Relaxed crystal structures

LaCoGa (P4/nmm), relaxed in r2SCAN:
{"group": "P4/nmm", "origin": 2, "cell": {"a": 4.375, "c": 6.788}, "sites": [["La", "2c", 0.25, 0.25, 0.6967], ["Co", "2a", 0.75, 0.25, 0], ["Ga", "2c", 0.25, 0.25, 0.1763]]}

MgCoGa (P4/nmm), relaxed in r2SCAN:
{"group": "P4/nmm", "origin": 2, "cell": {"a": 3.097, "c": 9.307}, "sites": [["Mg", "2c", 0.25, 0.25, 0.1215], ["Co", "2c", 0.25, 0.25, 0.7026], ["Ga", "2c", 0.25, 0.25, 0.4122]]}

CoZnGa (P4/nmm), relaxed in r2SCAN:
{"group": "P4/nmm", "origin": 2, "cell": {"a": 3.005, "c": 8.421}, "sites": [["Zn", "2c", 0.25, 0.25, 0.089], ["Co", "2c", 0.25, 0.25, 0.7387], ["Ga", "2c", 0.25, 0.25, 0.4013]]}

Mg2CoGa2 (I4/mmm), relaxed in r2SCAN:
{"group": "I4/mmm", "cell": {"a": 2.991, "c": 18.256}, "sites": [["Co", "2a", 0, 0, 0], ["Ga", "4e", 0, 0, 0.4261], ["Mg", "4e", 0, 0, 0.1824]]}

MgCoGa2 (I4/mmm), relaxed in r2SCAN:
{"group": "I4/mmm", "cell": {"a": 4.49, "c": 5.66}, "sites": [["Mg", "2a", 0, 0, 0], ["Co", "2b", 0, 0, 0.5], ["Ga", "4d", 0, 0.5, 0.25]]}

BaCoGaGe2 (I4mm), relaxed in r2SCAN:
{"group": "I4mm", "cell": {"a": 4.446, "c": 10.486}, "sites": [["Ba", "2a", 0, 0, 0], ["Co", "2a", 0, 0, 0.6466], ["Ga", "2a", 0, 0, 0.4022], ["Ge", "4b", 0, 0.5, 0.2449]]}

CoZn3Ga (R-3m), relaxed in r2SCAN:
{"group": "R-3m", "cell": {"a": 7.859, "c": 4.556}, "sites": [["Co", "3a", 0, 0, 0], ["Ga", "3b", 0, 0, 0.5], ["Zn", "9d", 0.5, 0, 0.5]]}

CoGaSn (R-3m), relaxed in r2SCAN:
{"group": "R-3m", "cell": {"a": 4.173, "c": 20.278}, "sites": [["Sn", "6c", 0, 0, 0.1197], ["Co", "6c", 0, 0, 0.2529], ["Ga", "6c", 0, 0, 0.3708]]}

ThCoGa (P4/nmm), relaxed in r2SCAN:
{"group": "P4/nmm", "origin": 2, "cell": {"a": 4.244, "c": 6.781}, "sites": [["Th", "2c", 0.25, 0.25, 0.7024], ["Co", "2a", 0.75, 0.25, 0], ["Ga", "2c", 0.25, 0.25, 0.1902]]}

ThCoGa (C2/m), relaxed in r2SCAN:
{"group": "C2/m", "cell": {"a": 11.021, "b": 4.309, "c": 4.935, "beta": 100.37}, "sites": [["Th", "4i", 0.1277, 0, 0.3107], ["Co", "4i", 0.1994, 0, 0.8455], ["Ga", "4i", 0.4068, 0, 0.1849]]}

CoGaAs (R-3m), relaxed in PBEsol:
{"group": "R-3m", "cell": {"a": 3.962, "c": 19.398}, "sites": [["As", "6c", 0, 0, 0.1189], ["Co", "6c", 0, 0, 0.2427], ["Ga", "6c", 0, 0, 0.3705]]}

Co2Ga2GeSb (R3m), relaxed in PBEsol:
{"group": "R3m", "cell": {"a": 4.043, "c": 19.98}, "sites": [["Sb", "3a", 0, 0, 0.1294], ["Co", "3a", 0, 0, 0.2542], ["Ga", "3a", 0, 0, 0.3746], ["Ga", "3a", 0, 0, 0.6344], ["Co", "3a", 0, 0, 0.7572], ["Ge", "3a", 0, 0, 0.8921]]}

Co2Ga2GeSb (R3m), relaxed in r2SCAN:
{"group": "R3m", "cell": {"a": 4.059, "c": 19.97}, "sites": [["Sb", "3a", 0, 0, 0.1294], ["Co", "3a", 0, 0, 0.2543], ["Ga", "3a", 0, 0, 0.3751], ["Ga", "3a", 0, 0, 0.6349], ["Co", "3a", 0, 0, 0.7581], ["Ge", "3a", 0, 0, 0.8928]]}

Co2Ga2GeAs (R3m), relaxed in r2SCAN:
{"group": "R3m", "cell": {"a": 3.963, "c": 19.399}, "sites": [["As", "3a", 0, 0, 0.1195], ["Co", "3a", 0, 0, 0.2417], ["Ga", "3a", 0, 0, 0.3688], ["Ga", "3a", 0, 0, 0.6265], ["Co", "3a", 0, 0, 0.7556], ["Ge", "3a", 0, 0, 0.8811]]}

Co2Ga2SnGe (R3m), relaxed in PBEsol:
{"group": "R3m", "cell": {"a": 4.036, "c": 19.976}, "sites": [["Sn", "3a", 0, 0, 0.131], ["Co", "3a", 0, 0, 0.2563], ["Ga", "3a", 0, 0, 0.3764], ["Ga", "3a", 0, 0, 0.6339], ["Co", "3a", 0, 0, 0.755], ["Ge", "3a", 0, 0, 0.8892]]}

Co2GaGeSb (P3m1), relaxed in r2SCAN:
{"group": "P3m1", "cell": {"a": 4.132, "c": 5.044}, "sites": [["Ga", "1a", 0, 0, 0], ["Co", "1b", "1/3", "2/3", 0.1855], ["Co", "1c", "2/3", "1/3", 0.8646], ["Sb", "1c", "2/3", "1/3", 0.3697], ["Ge", "1b", "1/3", "2/3", 0.7032]]}

Co2GaGe2 (P-3m1), relaxed in PBEsol:
{"group": "P-3m1", "cell": {"a": 4.044, "c": 4.714}, "sites": [["Ga", "1a", 0, 0, 0], ["Co", "2d", "1/3", "2/3", 0.1515], ["Ge", "2d", "1/3", "2/3", 0.6514]]}

Co2GaSnGe (P3m1), relaxed in r2SCAN:
{"group": "P3m1", "cell": {"a": 4.11, "c": 5.027}, "sites": [["Ga", "1a", 0, 0, 0], ["Co", "1b", "1/3", "2/3", 0.1539], ["Co", "1c", "2/3", "1/3", 0.8607], ["Sn", "1c", "2/3", "1/3", 0.364], ["Ge", "1b", "1/3", "2/3", 0.6783]]}

CoNiGaGe2 (P3m1), relaxed in PBEsol:
{"group": "P3m1", "cell": {"a": 4.084, "c": 4.718}, "sites": [["Ga", "1a", 0, 0, 0], ["Co", "1b", "1/3", "2/3", 0.1304], ["Ni", "1c", "2/3", "1/3", 0.8262], ["Ge", "1c", "2/3", "1/3", 0.3271], ["Ge", "1b", "1/3", "2/3", 0.6303]]}

CoNiGaSnGe (P3m1), relaxed in r2SCAN:
{"group": "P3m1", "cell": {"a": 4.139, "c": 5.048}, "sites": [["Ga", "1a", 0, 0, 0], ["Ni", "1b", "1/3", "2/3", 0.1792], ["Co", "1c", "2/3", "1/3", 0.8805], ["Sn", "1c", "2/3", "1/3", 0.3839], ["Ge", "1b", "1/3", "2/3", 0.6996]]}
